Relaxed structures from a DFT study of a neutral In atom on Ga's site in clean GaAs(001)-c(4×4)β

They can include metastable forms and reference structures, such as a clean host or a free molecule. Learned potentials proposed many of the starting structures, and made any amorphous part.

A slab (As62Ga47H12In), relaxed in r2SCAN+rVV10 with the first 28 atoms held:
122
Lattice="11.2954 0 0 0 11.2954 0 0 0 32.5" pbc="T T F"
H 3.413 0.589 6
H 9.061 0.589 6
H 5.058 2.235 6
H 10.706 2.235 6
H 0.589 3.413 6
H 6.237 3.413 6
H 3.413 6.237 6
H 9.061 6.237 6
H 5.058 7.882 6
H 10.706 7.882 6
H 0.589 9.061 6
H 6.237 9.061 6
As 4.236 1.412 6.994
As 9.883 1.412 6.994
As 1.412 4.236 6.994
As 7.06 4.236 6.994
As 4.236 7.06 6.994
As 9.883 7.06 6.994
As 1.412 9.883 6.994
As 7.06 9.883 6.994
Ga 0 0 8.406
Ga 5.648 0 8.406
Ga 2.824 2.824 8.406
Ga 8.472 2.824 8.406
Ga 0 5.648 8.406
Ga 5.648 5.648 8.406
Ga 2.824 8.472 8.406
Ga 8.472 8.472 8.406
As 1.428 1.371 9.813
As 7.071 1.373 9.823
As 4.196 4.246 9.825
As 9.84 4.249 9.811
As 1.422 7.022 9.821
As 7.073 7.016 9.811
As 4.195 9.9 9.811
As 9.846 9.893 9.824
Ga 5.61 2.784 11.209
Ga 11.257 2.787 11.176
Ga 5.61 8.434 11.173
Ga 11.259 8.433 11.21
Ga 2.747 5.576 11.273
Ga 8.396 5.573 11.263
Ga 2.751 11.222 11.266
Ga 8.399 11.221 11.273
As 4.189 1.361 12.633
As 9.86 1.372 12.61
As 4.193 7.04 12.607
As 9.833 7.008 12.628
As 1.319 4.169 12.655
As 6.998 4.174 12.674
As 1.354 9.82 12.675
As 6.99 9.793 12.652
Ga 2.745 2.758 14.037
Ga 8.462 2.774 14.044
Ga 5.59 5.638 14.036
Ga 5.582 11.21 14.045
Ga 11.219 5.596 14.071
Ga 2.792 8.419 14.071
Ga 8.421 8.401 14.064
Ga 11.243 11.257 14.064
As 7.093 1.275 15.379
As 4.099 4.268 15.377
As 1.363 1.355 15.497
As 9.823 4.189 15.518
As 1.35 7.016 15.461
As 7.009 7.002 15.499
As 4.182 9.832 15.518
As 9.839 9.82 15.458
In 5.589 2.764 16.857
Ga 11.25 2.768 16.925
Ga 2.736 5.605 16.875
Ga 8.426 5.623 16.946
Ga 5.607 8.41 16.931
Ga 11.251 8.428 16.87
Ga 2.739 11.221 16.939
Ga 8.447 11.224 16.875
As 9.834 1.328 18.32
As 1.389 4.178 18.327
As 4.152 6.977 18.31
As 9.874 7.045 18.319
As 1.312 9.816 18.335
As 7.029 9.864 18.316
As 4.104 1.32 18.401
As 7.054 4.22 18.401
Ga 8.443 2.742 19.747
Ga 5.511 5.535 19.748
Ga 11.27 5.599 19.721
Ga 2.746 8.404 19.72
Ga 8.5 8.506 19.722
Ga 5.594 11.244 19.743
Ga 2.74 2.767 19.822
Ga 11.236 11.244 19.796
As 7.007 7.026 20.94
As 9.919 4.115 21.097
As 4.111 9.877 21.09
As 1.337 1.356 21.215
As 7.006 1.356 21.188
As 1.36 7.001 21.191
As 4.143 4.148 21.307
As 9.86 9.868 21.308
Ga 8.42 5.594 22.246
Ga 5.594 8.421 22.274
Ga 2.761 11.242 22.64
Ga 8.516 0.15 22.7
Ga 5.491 2.568 22.69
Ga 11.249 2.764 22.673
Ga 2.567 5.489 22.702
Ga 0.146 8.519 22.69
As 7.065 4.309 23.787
As 9.704 6.946 23.79
As 4.306 7.062 23.802
As 6.942 9.713 23.807
As 4.088 1.268 24.229
As 1.446 9.915 24.235
As 9.907 1.45 24.252
As 1.274 4.096 24.257
As 6.103 6.097 25.243
As 7.914 7.912 25.243
As 8.79 3.391 25.316
As 10.626 5.22 25.317
As 3.376 8.798 25.317
As 5.203 10.636 25.321

A slab (As62Ga47H12In), relaxed in r2SCAN+rVV10 with the first 28 atoms held:
122
Lattice="11.2954 0 0 0 11.2954 0 0 0 32.5" pbc="T T F"
H 3.413 0.589 6
H 9.061 0.589 6
H 5.058 2.235 6
H 10.706 2.235 6
H 0.589 3.413 6
H 6.237 3.413 6
H 3.413 6.237 6
H 9.061 6.237 6
H 5.058 7.882 6
H 10.706 7.882 6
H 0.589 9.061 6
H 6.237 9.061 6
As 4.236 1.412 6.994
As 9.883 1.412 6.994
As 1.412 4.236 6.994
As 7.06 4.236 6.994
As 4.236 7.06 6.994
As 9.883 7.06 6.994
As 1.412 9.883 6.994
As 7.06 9.883 6.994
Ga 0 0 8.406
Ga 5.648 0 8.406
Ga 2.824 2.824 8.406
Ga 8.472 2.824 8.406
Ga 0 5.648 8.406
Ga 5.648 5.648 8.406
Ga 2.824 8.472 8.406
Ga 8.472 8.472 8.406
As 1.422 1.374 9.82
As 7.066 1.375 9.817
As 4.199 4.241 9.819
As 9.844 4.248 9.816
As 1.421 7.026 9.816
As 7.072 7.02 9.816
As 4.197 9.894 9.818
As 9.85 9.892 9.819
Ga 5.609 2.783 11.209
Ga 11.255 2.788 11.197
Ga 5.611 8.432 11.194
Ga 11.26 8.434 11.209
Ga 2.748 5.574 11.253
Ga 8.397 5.573 11.264
Ga 2.75 11.22 11.265
Ga 8.397 11.222 11.253
As 4.188 1.359 12.633
As 9.822 1.375 12.613
As 4.197 7.002 12.609
As 9.835 7.011 12.628
As 1.337 4.185 12.656
As 6.997 4.172 12.671
As 1.353 9.819 12.677
As 7.006 9.81 12.653
Ga 2.771 2.782 14.039
Ga 2.793 8.389 14.047
Ga 5.606 11.235 14.047
Ga 11.214 11.258 14.038
Ga 8.429 2.773 14.071
Ga 5.59 5.605 14.062
Ga 11.222 5.6 14.071
Ga 8.424 8.405 14.063
As 1.286 1.43 15.418
As 4.257 9.754 15.44
As 7.008 1.355 15.466
As 4.179 4.185 15.462
As 9.811 4.2 15.511
As 1.362 7.003 15.466
As 7.022 6.989 15.492
As 9.827 9.833 15.463
Ga 5.612 2.79 16.87
Ga 11.226 2.79 16.921
Ga 2.759 5.581 16.876
Ga 8.404 5.6 16.941
Ga 5.63 8.385 16.928
Ga 11.226 8.403 16.871
In 2.76 11.242 16.946
Ga 8.423 11.246 16.876
As 9.832 1.326 18.318
As 1.388 4.177 18.325
As 6.99 4.16 18.324
As 4.149 6.978 18.309
As 9.849 7.019 18.318
As 7.031 9.86 18.315
As 4.262 1.475 18.405
As 1.239 9.747 18.413
Ga 8.416 2.739 19.719
Ga 5.506 5.513 19.724
Ga 11.268 5.595 19.72
Ga 2.741 8.378 19.744
Ga 8.498 8.501 19.723
Ga 5.628 11.272 19.743
Ga 2.771 2.797 19.82
Ga 11.209 11.242 19.821
As 7.002 7.008 20.921
As 9.898 4.111 21.073
As 4.113 9.896 21.062
As 1.355 1.359 21.189
As 7.028 1.357 21.209
As 1.357 6.981 21.21
As 4.147 4.166 21.327
As 9.843 9.863 21.328
Ga 8.416 5.591 22.242
Ga 5.589 8.422 22.247
Ga 11.247 2.763 22.644
Ga 2.764 11.244 22.629
Ga 8.52 0.147 22.726
Ga 5.494 2.569 22.691
Ga 2.567 5.488 22.726
Ga 0.144 8.515 22.692
As 7.066 4.307 23.788
As 9.702 6.942 23.786
As 4.303 7.074 23.794
As 6.935 9.707 23.797
As 4.087 1.267 24.224
As 1.447 9.921 24.225
As 9.928 1.451 24.252
As 1.263 4.081 24.252
As 6.098 6.101 25.236
As 7.911 7.911 25.236
As 8.797 3.385 25.314
As 10.626 5.215 25.314
As 3.374 8.804 25.314
As 5.202 10.634 25.315

A slab (As62Ga47H12In), relaxed in r2SCAN+rVV10 with the first 28 atoms held:
122
Lattice="11.2954 0 0 0 11.2954 0 0 0 32.5" pbc="T T F"
H 3.413 0.589 6
H 9.061 0.589 6
H 5.058 2.235 6
H 10.706 2.235 6
H 0.589 3.413 6
H 6.237 3.413 6
H 3.413 6.237 6
H 9.061 6.237 6
H 5.058 7.882 6
H 10.706 7.882 6
H 0.589 9.061 6
H 6.237 9.061 6
As 4.236 1.412 6.994
As 9.883 1.412 6.994
As 1.412 4.236 6.994
As 7.06 4.236 6.994
As 4.236 7.06 6.994
As 9.883 7.06 6.994
As 1.412 9.883 6.994
As 7.06 9.883 6.994
Ga 0 0 8.406
Ga 5.648 0 8.406
Ga 2.824 2.824 8.406
Ga 8.472 2.824 8.406
Ga 0 5.648 8.406
Ga 5.648 5.648 8.406
Ga 2.824 8.472 8.406
Ga 8.472 8.472 8.406
As 1.422 1.374 9.821
As 7.076 1.359 9.814
As 4.197 4.245 9.828
As 9.859 4.243 9.808
As 1.408 7.025 9.814
As 7.07 7.021 9.82
As 4.191 9.911 9.807
As 9.845 9.893 9.827
Ga 5.611 2.76 11.191
Ga 11.26 2.785 11.207
Ga 8.419 5.572 11.247
Ga 11.255 8.434 11.217
Ga 5.609 8.46 11.177
Ga 2.724 5.574 11.257
Ga 2.747 11.224 11.273
Ga 8.399 11.219 11.282
As 4.188 1.36 12.641
As 9.854 1.36 12.638
As 7.072 4.097 12.606
As 9.833 7.009 12.639
As 4.118 7.099 12.554
As 1.34 4.167 12.684
As 1.338 9.832 12.682
As 6.988 9.81 12.681
Ga 2.75 2.732 14.077
Ga 8.456 2.751 14.081
In 5.591 5.616 14.079
Ga 11.222 5.596 14.081
Ga 2.769 8.438 14.079
Ga 8.445 8.428 14.078
Ga 5.581 11.238 14.081
Ga 11.24 11.257 14.079
As 1.35 1.343 15.513
As 7.009 1.355 15.474
As 9.824 4.189 15.526
As 1.363 7.001 15.473
As 4.184 9.829 15.526
As 9.838 9.845 15.48
As 4.102 4.107 15.553
As 7.091 7.084 15.594
Ga 5.586 2.736 16.904
Ga 11.246 2.769 16.938
Ga 2.731 5.579 16.913
Ga 11.256 8.426 16.881
Ga 2.764 11.24 16.946
Ga 8.421 11.249 16.89
Ga 8.434 5.603 16.98
Ga 5.61 8.439 16.972
As 9.831 1.329 18.331
As 6.978 4.146 18.325
As 4.15 6.979 18.319
As 9.886 7.035 18.344
As 1.327 9.827 18.338
As 4.181 1.372 18.352
As 1.37 4.177 18.359
As 7.033 9.882 18.351
Ga 8.411 2.742 19.727
Ga 5.508 5.509 19.726
Ga 2.746 8.407 19.727
Ga 8.506 8.502 19.732
Ga 2.769 2.765 19.804
Ga 11.269 5.6 19.756
Ga 11.24 11.242 19.798
Ga 5.599 11.271 19.755
As 7.006 7.004 20.92
As 9.889 4.112 21.087
As 4.112 9.889 21.087
As 1.356 1.354 21.199
As 7.008 1.365 21.206
As 1.367 7.006 21.207
As 4.147 4.146 21.31
As 9.867 9.866 21.313
Ga 8.41 5.591 22.254
Ga 5.595 8.412 22.253
Ga 11.245 2.761 22.646
Ga 2.761 11.243 22.646
Ga 8.522 0.148 22.702
Ga 5.491 2.573 22.703
Ga 2.574 5.489 22.704
Ga 0.149 8.521 22.701
As 7.063 4.309 23.801
As 9.704 6.944 23.789
As 4.311 7.063 23.798
As 6.946 9.704 23.791
As 4.089 1.266 24.237
As 9.921 1.448 24.244
As 1.267 4.088 24.238
As 1.448 9.918 24.244
As 6.104 6.105 25.25
As 7.917 7.915 25.241
As 8.801 3.383 25.316
As 10.632 5.215 25.312
As 3.383 8.797 25.315
As 5.214 10.629 25.311

A slab (As62Ga47H12In), relaxed in r2SCAN+rVV10 with the first 28 atoms held:
122
Lattice="11.2954 0 0 0 11.2954 0 0 0 32.5" pbc="T T F"
H 3.413 0.589 6
H 9.061 0.589 6
H 5.058 2.235 6
H 10.706 2.235 6
H 0.589 3.413 6
H 6.237 3.413 6
H 3.413 6.237 6
H 9.061 6.237 6
H 5.058 7.882 6
H 10.706 7.882 6
H 0.589 9.061 6
H 6.237 9.061 6
As 4.236 1.412 6.994
As 9.883 1.412 6.994
As 1.412 4.236 6.994
As 7.06 4.236 6.994
As 4.236 7.06 6.994
As 9.883 7.06 6.994
As 1.412 9.883 6.994
As 7.06 9.883 6.994
Ga 0 0 8.406
Ga 5.648 0 8.406
Ga 2.824 2.824 8.406
Ga 8.472 2.824 8.406
Ga 0 5.648 8.406
Ga 5.648 5.648 8.406
Ga 2.824 8.472 8.406
Ga 8.472 8.472 8.406
As 1.439 1.368 9.809
As 7.07 1.373 9.826
As 9.845 4.246 9.82
As 4.182 4.252 9.816
As 1.421 7.021 9.825
As 7.066 7.035 9.808
As 4.198 9.895 9.82
As 9.85 9.88 9.816
Ga 5.586 2.785 11.191
Ga 11.283 2.786 11.18
Ga 8.396 5.596 11.247
Ga 5.608 8.437 11.204
Ga 11.26 8.429 11.217
Ga 2.744 5.576 11.282
Ga 2.754 11.218 11.273
Ga 8.397 11.199 11.257
As 9.92 1.297 12.558
As 4.189 1.36 12.641
As 6.922 4.247 12.606
As 4.182 7.033 12.635
As 9.833 7.008 12.639
As 1.337 4.167 12.684
As 1.365 9.805 12.682
As 6.988 9.813 12.681
Ga 2.773 2.757 14.073
In 8.442 2.775 14.088
Ga 5.568 5.631 14.073
Ga 11.245 5.621 14.086
Ga 2.792 8.416 14.086
Ga 8.421 8.405 14.073
Ga 5.556 11.215 14.085
Ga 11.263 11.234 14.072
As 1.361 1.357 15.505
As 4.179 4.186 15.471
As 1.374 7.015 15.482
As 7.01 7.003 15.507
As 4.171 9.818 15.534
As 9.825 9.835 15.471
As 6.93 1.278 15.555
As 9.905 4.271 15.615
Ga 5.559 2.764 16.904
Ga 2.763 5.581 16.889
Ga 5.609 8.407 16.945
Ga 11.25 8.433 16.88
Ga 2.759 11.246 16.946
Ga 8.42 11.219 16.913
Ga 11.279 2.77 16.965
Ga 8.405 5.632 16.981
As 9.833 1.327 18.328
As 6.976 4.148 18.325
As 4.152 6.978 18.322
As 9.866 7.055 18.343
As 1.322 9.833 18.337
As 4.162 1.391 18.351
As 1.411 4.181 18.36
As 7.031 9.842 18.35
Ga 8.412 2.741 19.722
Ga 5.509 5.508 19.731
Ga 11.27 5.603 19.728
Ga 2.744 8.41 19.722
Ga 5.597 11.268 19.727
Ga 2.772 2.768 19.828
Ga 8.504 8.502 19.759
Ga 11.239 11.245 19.802
As 7.005 6.998 20.934
As 9.897 4.114 21.073
As 4.112 9.895 21.076
As 1.351 1.355 21.208
As 7.006 1.358 21.192
As 1.361 7.007 21.196
As 4.154 4.149 21.322
As 9.867 9.873 21.323
Ga 5.591 8.418 22.25
Ga 8.418 5.584 22.254
Ga 11.241 2.766 22.646
Ga 2.763 11.242 22.646
Ga 8.517 0.154 22.703
Ga 5.498 2.567 22.702
Ga 2.57 5.493 22.701
Ga 0.151 8.52 22.701
As 7.071 4.303 23.801
As 9.706 6.943 23.789
As 4.307 7.068 23.794
As 6.943 9.706 23.79
As 4.093 1.264 24.236
As 9.916 1.454 24.244
As 1.265 4.093 24.237
As 1.452 9.917 24.243
As 6.101 6.102 25.24
As 7.915 7.914 25.236
As 8.803 3.388 25.325
As 10.633 5.219 25.316
As 3.384 8.796 25.318
As 5.214 10.628 25.314

A slab (As62Ga47H12In), relaxed in r2SCAN+rVV10 with the first 28 atoms held:
122
Lattice="11.2954 0 0 0 11.2954 0 0 0 32.5" pbc="T T F"
H 3.413 0.589 6
H 9.061 0.589 6
H 5.058 2.235 6
H 10.706 2.235 6
H 0.589 3.413 6
H 6.237 3.413 6
H 3.413 6.237 6
H 9.061 6.237 6
H 5.058 7.882 6
H 10.706 7.882 6
H 0.589 9.061 6
H 6.237 9.061 6
As 4.236 1.412 6.994
As 9.883 1.412 6.994
As 1.412 4.236 6.994
As 7.06 4.236 6.994
As 4.236 7.06 6.994
As 9.883 7.06 6.994
As 1.412 9.883 6.994
As 7.06 9.883 6.994
Ga 0 0 8.406
Ga 5.648 0 8.406
Ga 2.824 2.824 8.406
Ga 8.472 2.824 8.406
Ga 0 5.648 8.406
Ga 5.648 5.648 8.406
Ga 2.824 8.472 8.406
Ga 8.472 8.472 8.406
As 1.422 1.374 9.822
As 7.087 1.367 9.813
As 4.197 4.245 9.828
As 9.831 4.252 9.809
As 1.419 7.035 9.814
As 7.069 7.021 9.819
As 4.201 9.88 9.809
As 9.846 9.894 9.827
Ga 5.636 2.784 11.189
Ga 11.233 2.788 11.182
Ga 5.611 8.43 11.204
Ga 11.258 8.437 11.216
Ga 2.75 11.197 11.248
Ga 2.747 5.596 11.259
Ga 8.394 5.576 11.27
Ga 8.401 11.22 11.282
As 4.269 1.283 12.559
As 9.841 1.374 12.641
As 1.262 4.242 12.61
As 4.195 7.019 12.638
As 9.821 7.023 12.635
As 6.997 4.174 12.681
As 1.352 9.821 12.685
As 7.001 9.799 12.679
In 2.776 2.751 14.08
Ga 8.432 2.775 14.08
Ga 5.616 5.633 14.077
Ga 11.198 5.62 14.081
Ga 2.79 8.416 14.081
Ga 8.422 8.405 14.078
Ga 5.603 11.216 14.079
Ga 11.216 11.233 14.078
As 7.009 1.357 15.473
As 9.822 4.188 15.526
As 1.362 7.003 15.474
As 7.021 7.015 15.515
As 4.18 9.831 15.525
As 9.814 9.821 15.48
As 1.28 1.276 15.591
As 4.259 4.267 15.555
Ga 5.616 2.767 16.905
Ga 2.76 5.611 16.914
Ga 5.604 8.413 16.944
Ga 11.253 8.425 16.881
Ga 8.418 11.248 16.889
Ga 11.219 2.765 16.964
Ga 8.406 5.599 16.953
Ga 2.758 11.214 16.973
As 4.18 1.391 18.327
As 1.388 4.179 18.335
As 4.15 6.999 18.344
As 9.865 7.031 18.322
As 7.028 9.863 18.328
As 9.811 1.325 18.353
As 6.996 4.148 18.351
As 1.322 9.809 18.36
Ga 5.509 5.512 19.732
Ga 11.268 5.599 19.727
Ga 8.502 8.501 19.725
Ga 5.596 11.272 19.726
Ga 8.411 2.741 19.755
Ga 2.77 2.767 19.798
Ga 2.743 8.409 19.755
Ga 11.237 11.241 19.804
As 7.007 7.007 20.924
As 9.904 4.116 21.087
As 4.114 9.905 21.087
As 1.357 1.358 21.196
As 6.997 1.354 21.205
As 1.355 6.997 21.206
As 4.145 4.146 21.31
As 9.861 9.862 21.312
Ga 8.418 5.594 22.251
Ga 5.595 8.422 22.25
Ga 11.252 2.764 22.648
Ga 2.762 11.252 22.649
Ga 8.516 0.144 22.7
Ga 5.484 2.568 22.703
Ga 2.567 5.484 22.704
Ga 0.143 8.518 22.7
As 7.065 4.306 23.79
As 9.703 6.944 23.795
As 4.306 7.066 23.787
As 6.943 9.704 23.797
As 4.085 1.27 24.247
As 9.919 1.447 24.237
As 1.269 4.086 24.248
As 1.446 9.918 24.237
As 6.097 6.099 25.237
As 7.91 7.91 25.243
As 8.797 3.38 25.311
As 10.628 5.211 25.316
As 3.378 8.795 25.31
As 5.207 10.628 25.315
